Relaxed crystal structures

ThTi2N4 (Fd-3m), relaxed in r2SCAN:
{"group": "Fd-3m", "origin": 2, "cell": {"a": 8.998}, "sites": [["Th", "8a", 0.125, 0.125, 0.125], ["Ti", "16d", 0.5, 0.5, 0.5], ["N", "32e", 0.2685, 0.2685, 0.2685]]}

ThTi2N4 (Pnma), relaxed in r2SCAN:
{"group": "Pnma", "cell": {"a": 9.561, "b": 3.154, "c": 10.957}, "sites": [["Th", "4c", 0.7569, 0.25, 0.6562], ["Ti", "4c", 0.4292, 0.25, 0.1075], ["Ti", "4c", 0.4264, 0.25, 0.601], ["N", "4c", 0.2011, 0.25, 0.1594], ["N", "4c", 0.1177, 0.25, 0.4662], ["N", "4c", 0.5312, 0.25, 0.7878], ["N", "4c", 0.4214, 0.25, 0.4259]]}

ThTi2N4 (Cmmm), relaxed in r2SCAN:
{"group": "Cmmm", "cell": {"a": 4.242, "b": 11.733, "c": 3.607}, "sites": [["Th", "2a", 0, 0, 0], ["Ti", "4j", 0, 0.3256, 0.5], ["N", "4j", 0, 0.1599, 0.5], ["N", "4i", 0, 0.3914, 0]]}

ThTi2N4 (I-42d), relaxed in r2SCAN:
{"group": "I-42d", "cell": {"a": 7.099, "c": 7.147}, "sites": [["Th", "4a", 0, 0, 0], ["Ti", "8d", 0.4723, 0.25, 0.125], ["N", "16e", 0.8104, -0.0318, 0.6478]]}

ThTi2N4 (R-3m), relaxed in r2SCAN:
{"group": "R-3m", "cell": {"a": 3.639, "c": 24.654}, "sites": [["Th", "3a", 0, 0, 0], ["Ti", "6c", 0, 0, 0.214], ["N", "6c", 0, 0, 0.2892], ["N", "6c", 0, 0, 0.1261]]}

ThTi2N4 (Pbcm), relaxed in r2SCAN:
{"group": "Pbcm", "cell": {"a": 3.207, "b": 10.137, "c": 10.269}, "sites": [["Th", "4d", 0.7317, 0.3564, 0.25], ["Ti", "8e", 0.1847, 0.1145, 0.0647], ["N", "4c", 0.7736, 0.25, 0], ["N", "4d", 0.2287, 0.1848, 0.25], ["N", "8e", 0.233, 0.4816, 0.1081]]}

ThTi2N4 (Pnma), relaxed in r2SCAN:
{"group": "Pnma", "cell": {"a": 11.559, "b": 6.274, "c": 5.292}, "sites": [["Th", "4c", 0.2681, 0.25, 0.0004], ["Ti", "4a", 0, 0, 0], ["Ti", "4c", 0.067, 0.25, 0.4357], ["N", "4c", 0.082, 0.25, 0.8011], ["N", "4c", 0.4335, 0.25, 0.2817], ["N", "8d", 0.1397, 0.0256, 0.2594]]}

ThTi2N4 (P21/m), relaxed in r2SCAN:
{"group": "P2_1/m", "cell": {"a": 6.077, "b": 6.039, "c": 5.265, "beta": 108.28}, "sites": [["Th", "2e", 0.5165, 0.25, 0.2905], ["Ti", "2a", 0, 0, 0], ["Ti", "2e", 0.0628, 0.25, 0.5104], ["N", "2e", 0.1917, 0.25, 0.9042], ["N", "2e", 0.8291, 0.25, 0.1258], ["N", "4f", 0.2211, 0.0087, 0.401]]}

ThTi2N4 (Pm), relaxed in r2SCAN:
{"group": "Pm", "cell": {"a": 6.005, "b": 3.161, "c": 5.15, "beta": 110.68}, "sites": [["Th", "1b", 0.51, 0.5, 0.29], ["Ti", "1a", -0.045, 0, -0.0347], ["Ti", "1b", 0.061, 0.5, 0.5127], ["N", "1b", 0.1869, 0.5, 0.8953], ["N", "1a", 0.2276, 0, 0.3851], ["N", "1b", 0.802, 0.5, 0.0698], ["N", "1a", 0.8174, 0, 0.5482]]}

ThTi2N4 (C2/c), relaxed in r2SCAN:
{"group": "C2/c", "cell": {"a": 11.653, "b": 5.979, "c": 5.301, "beta": 100.3}, "sites": [["Th", "4e", 0, 0.2487, 0.25], ["Ti", "8f", 0.2263, 0.1101, 0.7227], ["N", "8f", 0.1323, 0.092, 0.0125], ["N", "8f", 0.1587, 0.3936, 0.5489]]}

ThTi2N4 (Pbcn), relaxed in r2SCAN:
{"group": "Pbcn", "cell": {"a": 5.999, "b": 5.309, "c": 11.457}, "sites": [["Th", "4c", 0, 0.1503, 0.25], ["Ti", "8d", 0.1422, 0.7732, 0.0256], ["N", "8d", 0.165, 0.4482, 0.1223], ["N", "8d", 0.8563, 0.9144, 0.0897]]}

ThTi2N4 (P2/c), relaxed in r2SCAN:
{"group": "P2/c", "cell": {"a": 5.91, "b": 6.131, "c": 5.328, "beta": 105.32}, "sites": [["Th", "2e", 0, 0.1907, 0.25], ["Ti", "2f", 0.5, 0.1108, 0.75], ["Ti", "2f", 0.5, 0.5892, 0.75], ["N", "4g", 0.2826, 0.0969, 0.0188], ["N", "4g", 0.318, 0.3763, 0.5228]]}

ThTi2N4 (Pmmn), relaxed in r2SCAN:
{"group": "Pmmn", "origin": 2, "cell": {"a": 11.535, "b": 6.028, "c": 5.257}, "sites": [["Th", "2a", 0.25, 0.25, 0.113], ["Th", "2b", 0.25, 0.75, 0.5379], ["Ti", "4c", 0, 0, 0], ["Ti", "4f", 0.0236, 0.25, 0.4925], ["N", "4f", 0.0932, 0.25, 0.8373], ["N", "4f", 0.9097, 0.25, 0.1862], ["N", "8g", 0.1077, 0.0069, 0.3267]]}

ThTi2N4 (Pna21), relaxed in r2SCAN:
{"group": "Pna2_1", "cell": {"a": 11.491, "b": 5.333, "c": 6.394}, "sites": [["Th", "4a", 0.2738, -0.0148, 0.25], ["Ti", "4a", 0.0057, -0.026, 0.0204], ["Ti", "4a", 0.0746, 0.4169, 0.2391], ["N", "4a", 0.0865, 0.7791, 0.2168], ["N", "4a", 0.4373, 0.2817, 0.2332], ["N", "4a", 0.1453, 0.2343, 0.0224], ["N", "4a", 0.1439, 0.248, 0.4666]]}

ThTi2N4 (P212121), relaxed in r2SCAN:
{"group": "P2_12_12_1", "cell": {"a": 11.489, "b": 6.397, "c": 5.329}, "sites": [["Th", "4a", 0.2738, 0.2514, 0.2343], ["Ti", "4a", 0.0055, 0.0222, 0.226], ["Ti", "4a", 0.0748, 0.2411, 0.6672], ["N", "4a", 0.0855, 0.2201, 0.03], ["N", "4a", 0.9374, 0.2358, 0.4692], ["N", "4a", 0.1444, 0.0237, 0.4849], ["N", "4a", 0.1452, 0.4675, 0.4967]]}

ThTi2N4 (P21), relaxed in r2SCAN:
{"group": "P2_1", "cell": {"a": 6.107, "b": 6.064, "c": 5.267, "beta": 108.92}, "sites": [["Th", "2a", 0.5155, 0.25, 0.2925], ["Ti", "2a", -0.0105, 0.0198, 1.0078], ["Ti", "2a", 0.0632, 0.2647, 0.5113], ["N", "2a", 0.1892, 0.246, 0.9057], ["N", "2a", 0.8254, 0.2484, 0.1265], ["N", "2a", 0.2092, 0.0085, 0.4023], ["N", "2a", 0.2335, 0.488, 0.4035]]}

ThTi2N4 (P21/m), relaxed in r2SCAN:
{"group": "P2_1/m", "cell": {"a": 6.292, "b": 3.63, "c": 8.513, "beta": 104.3}, "sites": [["Th", "2e", 0.2434, 0.25, 0.4803], ["Ti", "2e", 0.0416, 0.25, 0.8602], ["Ti", "2e", 0.4711, 0.25, 0.144], ["N", "2e", 0.1247, 0.25, 0.1272], ["N", "2e", 0.3768, 0.25, 0.8848], ["N", "2e", 0.5505, 0.25, 0.3698], ["N", "2e", 0.9739, 0.25, 0.636]]}

ThTi2N4 (Pnma), relaxed in r2SCAN:
{"group": "Pnma", "cell": {"a": 6.619, "b": 4.055, "c": 14.435}, "sites": [["Th", "4c", 0.2481, 0.25, 0.0085], ["Ti", "4c", 0.0222, 0.25, 0.6938], ["Ti", "4c", 0.3011, 0.25, 0.3146], ["N", "4c", 0.0851, 0.25, 0.5694], ["N", "4c", 0.2314, 0.25, 0.8043], ["N", "4c", 0.4046, 0.25, 0.4346], ["N", "4c", 0.4884, 0.25, 0.2134]]}

ZrTi2N4 (R-3m), relaxed in r2SCAN:
{"group": "R-3m", "cell": {"a": 3.362, "c": 25.585}, "sites": [["Zr", "3a", 0, 0, 0], ["Ti", "6c", 0, 0, 0.2176], ["N", "6c", 0, 0, 0.2918], ["N", "6c", 0, 0, 0.1277]]}

ZrTi2N4 (Pnma), relaxed in r2SCAN:
{"group": "Pnma", "cell": {"a": 5.89, "b": 3.871, "c": 15.201}, "sites": [["Zr", "4c", 0.2336, 0.25, -0.0177], ["Ti", "4c", 0.0669, 0.25, 0.6761], ["Ti", "4c", 0.3061, 0.25, 0.3193], ["N", "4c", 0.1016, 0.25, 0.5581], ["N", "4c", 0.2421, 0.25, 0.8244], ["N", "4c", 0.4346, 0.25, 0.4341], ["N", "4c", 0.46, 0.25, 0.2101]]}
